Tetragonal Mg4MnSe4Te from first principles

This crystal was built from Cd4MnSe4Te (I-4; itself a constructed crystal) by replacing Cd by Mg.

We optimised the atoms and lattice with plane-wave HSE06 in our DFT code, keeping the symmetry. For comparison we relaxed it with r2SCAN (our DFT code) and the machine-learned potential PET-OMat-S.

Computing times, on virtual CPUs of a shared AMD EPYC server
Method | k-points | One run
HSE06 (our DFT code) | 3×3×3 | 93 s on 2 CPUs
r2SCAN (our DFT code) | 5×5×5 | 2.4 min on 1 CPU
TM (VASP) | 5×5×5 | not given
r2SCAN+rVV10 (our DFT code) | 5×5×5 | 48 s on 2 CPUs
r2SCANh (VASP) | 3×3×3 | not given
PET-OMat-S | n/a | under 1 s on 1 CPU
PBEsol+DMFT (w2dynamics) | 6×6×6 | not given
One run is the wall time to compute the 10-atom cell from scratch, at fixed geometry with those k-points, plus any analysis of its bands, orbitals and charges, which differs between methods. Semilocal runs correct the energies, forces and stresses of HSE06 (our DFT code) for a coarse k-mesh, and a single run's time leaves them out. DMFT's k-points and times are for primitive cells, which can have fewer atoms, and one run covers its bands and all the iterations of its loop.

Spin-orbit coupling is left out of the properties listed below, though the crystal holds Te. The formation energy's elemental references include antiferromagnetic fcc Mn. The HSE06 k-mesh is coarse, which can put its gap about 0.05 eV off. Bulk Mg4MnSe4Te was computed with parallel spins. At its relaxed geometry under PBEsol, the lower of two antiparallel starts ends within 15 meV per magnetic atom, so the true order is left open.

The crystal is tetragonal (I-4). Its primitive cell in POSCAR format:
Mg4MnSe4Te
1.0
-4.7796 4.7796 3.0238
4.7796 -4.7796 3.0238
4.7796 4.7796 -3.0238
Mn Se Mg Te
1 4 4 1
Direct
0 0 0
0.3479 0.0537 0.9033
0.5554 0.6521 0.7058
0.1504 0.4446 0.0967
0.9463 0.8496 0.2942
0.5893 0.7731 0.3961
0.8068 0.4107 0.1838
0.377 0.1932 0.6039
0.2269 0.623 0.8162
0.75 0.25 0.5

At 0 K, PBEsol in our DFT code finds no imaginary vibration at the zone centre.

Band gap (eV): HSE06 gives 3.04, r2SCAN gives 2.62
Formation energy (eV/atom): HSE06 gives −1.257, r2SCAN gives −1.269, PET-OMat-S gives −1.004
Spin moment per atom (μB): HSE06 gives 0.50, r2SCAN gives 0.50
Volume per atom (Å³): HSE06 gives 27.63, r2SCAN gives 27.44, PET-OMat-S gives 27.97
Bulk modulus (GPa): HSE06 gives 47, r2SCAN gives 48, PET-OMat-S gives 43

PBEsol in our DFT code disagrees on the band gap, giving 1.75 eV. Dynamical mean-field theory (PBEsol+DMFT in w2dynamics; U = 6 eV and J = 0.76 eV on Mn d; a static U of 3 eV on Se p and 2 eV on Te p) describes the paramagnet at 600 K. Such results depend on U and J, and a gap is typically 0.6 eV off. The paramagnet is an insulator, whose gap is set by a wide band with few states. It has a gap of about 3.1 eV and unscreened d moments of up to 4.8 μB.